Relaxed structures: I4/mcm Zr2Ni(110) on Pm-3m ThRh3(111)

4 cells of Zr2Ni(110) on 3 of ThRh3(111), with [1-11] along [1-21]; the film is strained by −4.2% and −4.8% in the plane and +6.2% along its normal. The learned potential PET-MAD placed the film on the substrate, for up to three pairs of terminations. DFT then relaxed up to 6 Å on each side of the interface, with the rest of the substrate held and the rest of the film rigid, and the same atoms of each slab alone.

The interface (24 Ni, 45 Rh, 15 Th and 48 Zr atoms), relaxed in r2SCAN+rVV10:
132
Lattice="0 10.0303 0 -8.6865 -5.0152 0 0 0 38.4" pbc="T T F"
Th -5.793 3.34 6.922
Th -0.002 3.34 6.922
Th -2.897 8.356 6.922
Rh -7.197 -4.153 7.093
Rh -5.79 -1.719 7.094
Rh -7.272 0.85 7.093
Rh -4.302 0.862 7.093
Rh -1.481 0.85 7.093
Rh -8.685 3.297 7.094
Rh -2.894 3.297 7.094
Rh -4.376 5.865 7.093
Rh -1.406 5.878 7.093
Th -5.79 0 9.339
Th -8.685 5.015 9.339
Th -2.894 5.015 9.339
Rh -7.26 -2.496 9.355
Rh -4.325 -2.495 9.351
Rh -2.897 -0.026 9.359
Rh -7.22 2.52 9.351
Rh -4.364 2.519 9.355
Rh -1.429 2.52 9.351
Rh -5.792 4.989 9.359
Rh -0.001 4.989 9.359
Rh -1.469 7.534 9.355
Th -5.791 -3.343 11.691
Rh -7.239 -0.836 11.691
Rh -4.343 -0.836 11.691
Rh -1.448 -0.836 11.691
Rh -5.791 1.672 11.691
Th -2.896 1.672 11.691
Rh 0 1.672 11.691
Rh -7.239 4.179 11.691
Rh -4.343 4.179 11.691
Rh -1.448 4.179 11.691
Rh -2.896 6.687 11.691
Th 0 6.687 11.691
Rh -4.316 0.849 14.037
Rh -8.685 3.308 14.027
Rh -1.426 5.849 14.045
Rh -4.366 5.864 14.02
Th -8.664 -1.67 14.09
Rh -5.785 -1.702 14.07
Rh -7.257 0.841 14.062
Rh -1.447 0.844 14.055
Th -5.783 3.334 14.09
Rh -2.88 3.325 14.056
Rh -7.218 5.858 14.05
Th -2.89 8.36 14.088
Th -5.699 0.049 16.207
Th -8.647 4.884 16.233
Th -2.988 5.103 16.224
Rh -2.818 0.164 16.541
Rh -4.146 2.471 16.54
Rh -1.367 2.54 16.503
Rh -5.826 5.185 16.494
Rh -1.326 7.403 16.486
Rh -4.496 -2.493 16.582
Rh -7.313 2.348 16.579
Rh -0.062 4.908 16.834
Rh -7.354 -2.506 16.856
Zr -2.77 -1.6 18.411
Zr -5.665 3.385 18.396
Zr -1.308 1.046 18.826
Zr -2.644 3.331 18.819
Zr -5.728 -1.644 18.91
Zr -7.178 0.85 18.911
Zr -7.023 5.913 18.89
Zr -1.268 5.975 18.876
Zr -4.223 0.897 19.871
Zr -4.146 5.88 19.931
Zr -8.543 3.475 19.991
Zr -8.555 -1.606 20.224
Ni -4.173 -1.599 21.02
Ni -2.056 -0.354 20.994
Ni -6.35 2.18 21.016
Ni -4.215 3.397 20.998
Ni -2.049 4.691 21.141
Ni -8.529 -4.136 21.152
Ni -6.333 -2.884 21.168
Ni -8.55 0.951 21.173
Zr -2.103 2.115 21.936
Zr -6.313 4.63 21.915
Zr -2.054 7.23 21.913
Zr -6.313 -0.318 21.971
Zr -7.822 -2.839 23.489
Zr -3.485 -0.317 23.514
Zr -4.911 2.133 23.518
Zr -7.808 2.199 23.5
Zr -0.574 4.647 23.492
Zr -3.489 4.679 23.493
Zr -4.896 7.164 23.506
Zr -0.583 9.651 23.493
Zr -6.367 -0.347 25.035
Zr -2.023 2.16 25.035
Zr -6.367 4.668 25.035
Zr -2.023 7.175 25.035
Ni -8.54 -4.11 25.925
Ni -6.369 -2.856 25.927
Ni -4.197 -1.603 25.925
Ni -2.026 -0.349 25.927
Ni -8.54 0.905 25.925
Ni -6.369 2.159 25.927
Ni -4.197 3.413 25.925
Ni -2.026 4.666 25.927
Zr -8.538 -1.602 26.824
Zr -4.195 0.905 26.824
Zr -8.538 3.413 26.824
Zr -4.195 5.921 26.824
Zr -5.654 -1.584 28.389
Zr -7.082 0.89 28.389
Zr -1.31 0.924 28.389
Zr -5.654 3.432 28.389
Zr -2.739 3.397 28.389
Zr -7.082 5.905 28.389
Zr -1.31 5.939 28.389
Zr -2.739 8.412 28.389
Zr -8.54 -1.599 29.824
Zr -4.197 0.908 29.824
Zr -8.54 3.416 29.824
Zr -4.197 5.924 29.824
Ni -8.54 -4.109 30.768
Ni -6.371 -2.853 30.767
Ni -4.197 -1.601 30.768
Ni -2.028 -0.346 30.767
Ni -8.54 0.907 30.768
Ni -6.371 2.162 30.767
Ni -4.197 3.414 30.768
Ni -2.028 4.669 30.767
Zr -6.366 -0.347 31.506
Zr -2.023 2.161 31.506
Zr -6.366 4.668 31.506
Zr -2.023 7.176 31.506

The strained slab of I4/mcm Zr2Ni(110) alone (24 Ni and 48 Zr atoms), relaxed in r2SCAN+rVV10:
72
Lattice="0 10.0303 0 -8.6865 -5.0152 0 0 0 25.92" pbc="T T F"
Zr -5.674 -1.527 6.594
Zr -7.041 0.826 6.594
Zr -1.331 0.981 6.594
Zr -2.697 3.333 6.594
Zr -5.674 3.488 6.594
Zr -7.041 5.841 6.594
Zr -1.331 5.996 6.594
Zr -2.697 8.349 6.594
Zr -8.529 -1.604 7.852
Zr -4.186 0.903 7.852
Zr -8.529 3.411 7.852
Zr -4.186 5.918 7.852
Ni -8.53 -4.112 8.915
Ni -6.358 -2.858 8.893
Ni -4.186 -1.605 8.915
Ni -2.015 -0.35 8.893
Ni -8.53 0.903 8.915
Ni -6.358 2.157 8.893
Ni -4.186 3.41 8.915
Ni -2.015 4.665 8.893
Zr -6.357 -0.351 9.734
Zr -2.014 2.157 9.734
Zr -6.357 4.665 9.734
Zr -2.014 7.172 9.734
Zr -7.813 -2.833 11.296
Zr -3.47 -0.325 11.296
Zr -4.902 2.131 11.295
Zr -7.813 2.182 11.296
Zr -0.559 4.639 11.295
Zr -3.47 4.69 11.296
Zr -4.902 7.147 11.295
Zr -0.559 9.654 11.295
Zr -6.357 -0.351 12.832
Zr -2.014 2.157 12.832
Zr -6.357 4.664 12.832
Zr -2.014 7.172 12.832
Ni -8.53 -4.114 13.723
Ni -6.359 -2.86 13.724
Ni -4.187 -1.606 13.723
Ni -2.016 -0.352 13.724
Ni -8.53 0.902 13.723
Ni -6.359 2.155 13.724
Ni -4.187 3.409 13.723
Ni -2.016 4.663 13.724
Zr -8.528 -1.605 14.622
Zr -4.185 0.902 14.622
Zr -8.528 3.41 14.622
Zr -4.185 5.917 14.622
Zr -5.644 -1.587 16.186
Zr -7.073 0.886 16.187
Zr -1.301 0.921 16.186
Zr -5.644 3.428 16.186
Zr -2.73 3.394 16.187
Zr -7.073 5.901 16.187
Zr -1.301 5.936 16.186
Zr -2.73 8.409 16.187
Zr -8.53 -1.602 17.622
Zr -4.187 0.905 17.622
Zr -8.53 3.413 17.622
Zr -4.187 5.92 17.622
Ni -8.531 -4.112 18.566
Ni -6.361 -2.857 18.565
Ni -4.188 -1.604 18.566
Ni -2.018 -0.349 18.565
Ni -8.531 0.903 18.566
Ni -6.361 2.158 18.565
Ni -4.188 3.411 18.566
Ni -2.018 4.666 18.565
Zr -6.357 -0.35 19.303
Zr -2.014 2.157 19.303
Zr -6.357 4.665 19.303
Zr -2.014 7.172 19.303

The interface (24 Ni, 45 Rh, 15 Th and 48 Zr atoms), relaxed in r2SCAN+rVV10:
132
Lattice="0 10.0303 0 -8.6865 -5.0152 0 0 0 38.4" pbc="T T F"
Th -5.793 3.34 7.114
Th -0.002 3.34 7.114
Th -2.897 8.356 7.114
Rh -7.197 -4.153 7.284
Rh -5.79 -1.719 7.286
Rh -7.272 0.85 7.285
Rh -4.302 0.862 7.284
Rh -1.481 0.85 7.285
Rh -8.685 3.297 7.286
Rh -2.894 3.297 7.286
Rh -4.376 5.865 7.285
Rh -1.406 5.878 7.284
Rh -7.26 -2.496 9.547
Rh -4.325 -2.495 9.543
Th -5.79 0 9.531
Rh -7.22 2.52 9.543
Rh -4.364 2.519 9.547
Rh -1.429 2.52 9.543
Th -8.685 5.015 9.531
Th -2.894 5.015 9.531
Rh -1.469 7.534 9.547
Rh -2.897 -0.026 9.551
Rh -5.792 4.989 9.551
Rh -0.001 4.989 9.551
Th -5.791 -3.343 11.882
Rh -7.239 -0.836 11.882
Rh -4.343 -0.836 11.882
Rh -1.448 -0.836 11.882
Rh -5.791 1.672 11.882
Th -2.896 1.672 11.882
Rh 0 1.672 11.882
Rh -7.239 4.179 11.882
Rh -4.343 4.179 11.882
Rh -1.448 4.179 11.882
Rh -2.896 6.687 11.882
Th 0 6.687 11.882
Rh -7.251 -4.153 14.18
Rh -8.652 3.296 14.239
Rh -1.425 5.818 14.183
Rh -4.358 5.891 14.236
Th -8.663 -1.664 14.306
Rh -5.789 -1.674 14.28
Rh -7.236 0.824 14.28
Rh -4.345 0.826 14.3
Rh -1.465 0.844 14.252
Rh -2.897 3.311 14.257
Th -5.781 3.388 14.263
Th -2.841 8.331 14.263
Th 0 0.058 16.396
Th -2.842 4.976 16.396
Rh -6.752 -2.919 16.578
Th -5.771 0.001 16.572
Rh -0.1 5.607 16.586
Rh -2.851 -0.115 16.664
Rh -1.669 2.377 16.749
Rh -7.149 2.615 16.677
Rh -4.421 2.59 16.673
Rh -4.185 7.532 16.671
Rh -5.737 4.883 17.735
Rh -1.517 7.632 17.723
Zr -8.35 -1.503 17.999
Zr -3.412 1.366 18.677
Ni -3.634 -1.156 18.968
Ni -5.705 2.431 18.985
Zr -7.929 3.544 18.954
Zr -3.771 6.396 18.952
Ni -5.953 -2.442 19.078
Ni -7.966 1.053 19.063
Ni -7.878 -3.851 19.182
Ni -1.4 -0.074 19.169
Ni -3.647 3.828 19.171
Ni -1.463 5.116 19.174
Zr -5.863 -0.06 20.118
Zr -1.358 2.552 20.274
Zr -5.807 4.945 20.367
Zr -1.506 7.521 20.374
Zr -7.241 -2.517 21.681
Zr -8.679 -0.02 21.671
Zr -2.919 0.033 21.698
Zr -4.312 2.448 21.697
Zr -4.367 -2.486 21.798
Zr -7.225 2.448 21.797
Zr -8.685 5 21.765
Zr -2.902 5.002 21.774
Zr -5.805 -0.023 23.233
Zr -1.43 2.502 23.277
Zr -5.787 4.993 23.308
Zr -1.448 7.515 23.308
Ni -7.963 -3.777 24.191
Ni -5.792 -2.523 24.193
Ni -3.62 -1.269 24.191
Ni -1.449 -0.015 24.193
Ni -7.963 1.238 24.191
Ni -5.792 2.492 24.193
Ni -3.62 3.746 24.191
Ni -1.449 5 24.193
Zr -7.96 -1.269 25.081
Zr -3.617 1.239 25.081
Zr -7.96 3.746 25.081
Zr -3.617 6.254 25.081
Zr -5.069 -1.265 26.624
Zr -6.511 1.236 26.622
Zr -0.726 1.243 26.624
Zr -2.168 3.743 26.622
Zr -5.069 3.75 26.624
Zr -6.511 6.251 26.622
Zr -0.726 6.258 26.624
Zr -2.168 8.758 26.622
Zr -7.963 -1.268 28.188
Zr -3.619 1.24 28.188
Zr -7.963 3.747 28.188
Zr -3.619 6.255 28.188
Ni -7.96 -3.775 29.015
Ni -5.791 -2.522 29.014
Ni -3.617 -1.268 29.015
Ni -1.447 -0.014 29.014
Ni -7.96 1.24 29.015
Ni -5.791 2.493 29.014
Ni -3.617 3.748 29.015
Ni -1.447 5.001 29.014
Zr -5.789 -0.015 30.072
Zr -1.446 2.492 30.072
Zr -5.789 5 30.072
Zr -1.446 7.508 30.072
Zr -7.269 -2.462 31.302
Zr -8.649 -0.074 31.285
Zr -2.925 0.046 31.302
Zr -4.305 2.434 31.285
Zr -7.269 2.554 31.302
Zr -8.649 4.941 31.285
Zr -2.925 5.061 31.302
Zr -4.305 7.449 31.285

The strained slab of I4/mcm Zr2Ni(110) alone (24 Ni and 48 Zr atoms), relaxed in r2SCAN+rVV10:
72
Lattice="0 10.0303 0 -8.6865 -5.0152 0 0 0 25.92" pbc="T T F"
Zr -7.929 -1.259 6.666
Zr -3.585 1.248 6.666
Zr -7.929 3.756 6.666
Zr -3.585 6.263 6.666
Ni -7.929 -3.767 7.328
Ni -5.757 -2.513 7.316
Ni -3.585 -1.259 7.328
Ni -1.414 -0.005 7.316
Ni -7.929 1.248 7.328
Ni -5.757 2.502 7.316
Ni -3.585 3.756 7.328
Ni -1.414 5.01 7.316
Zr -5.757 -0.006 8.295
Zr -1.414 2.502 8.295
Zr -5.757 5.01 8.295
Zr -1.414 7.517 8.295
Zr -7.215 -2.498 9.736
Zr -8.642 -0.021 9.737
Zr -2.872 0.009 9.736
Zr -7.215 2.517 9.736
Zr -4.299 2.487 9.737
Zr -8.642 4.994 9.737
Zr -2.872 5.024 9.736
Zr -4.299 7.502 9.737
Zr -5.756 -0.006 11.301
Zr -1.413 2.502 11.301
Zr -5.756 5.009 11.301
Zr -1.413 7.517 11.301
Ni -7.929 -3.768 12.194
Ni -5.758 -2.514 12.196
Ni -3.586 -1.26 12.194
Ni -1.414 -0.007 12.196
Ni -7.929 1.247 12.194
Ni -5.758 2.501 12.196
Ni -3.586 3.755 12.194
Ni -1.414 5.009 12.196
Zr -7.926 -1.26 13.084
Zr -3.583 1.247 13.084
Zr -7.926 3.755 13.084
Zr -3.583 6.263 13.084
Zr -5.035 -1.256 14.627
Zr -6.477 1.244 14.625
Zr -0.691 1.251 14.627
Zr -5.035 3.759 14.627
Zr -2.134 3.752 14.625
Zr -6.477 6.259 14.625
Zr -0.691 6.266 14.627
Zr -2.134 8.767 14.625
Zr -7.928 -1.259 16.191
Zr -3.585 1.248 16.191
Zr -7.928 3.756 16.191
Zr -3.585 6.263 16.191
Ni -7.926 -3.767 17.018
Ni -5.756 -2.513 17.017
Ni -3.582 -1.259 17.018
Ni -1.413 -0.006 17.017
Ni -7.926 1.249 17.018
Ni -5.756 2.502 17.017
Ni -3.582 3.756 17.018
Ni -1.413 5.01 17.017
Zr -5.755 -0.007 18.075
Zr -1.412 2.501 18.075
Zr -5.755 5.009 18.075
Zr -1.412 7.516 18.075
Zr -7.234 -2.453 19.305
Zr -8.614 -0.065 19.288
Zr -2.891 0.055 19.305
Zr -4.271 2.443 19.288
Zr -7.234 2.562 19.305
Zr -8.614 4.95 19.288
Zr -2.891 5.07 19.305
Zr -4.271 7.458 19.288
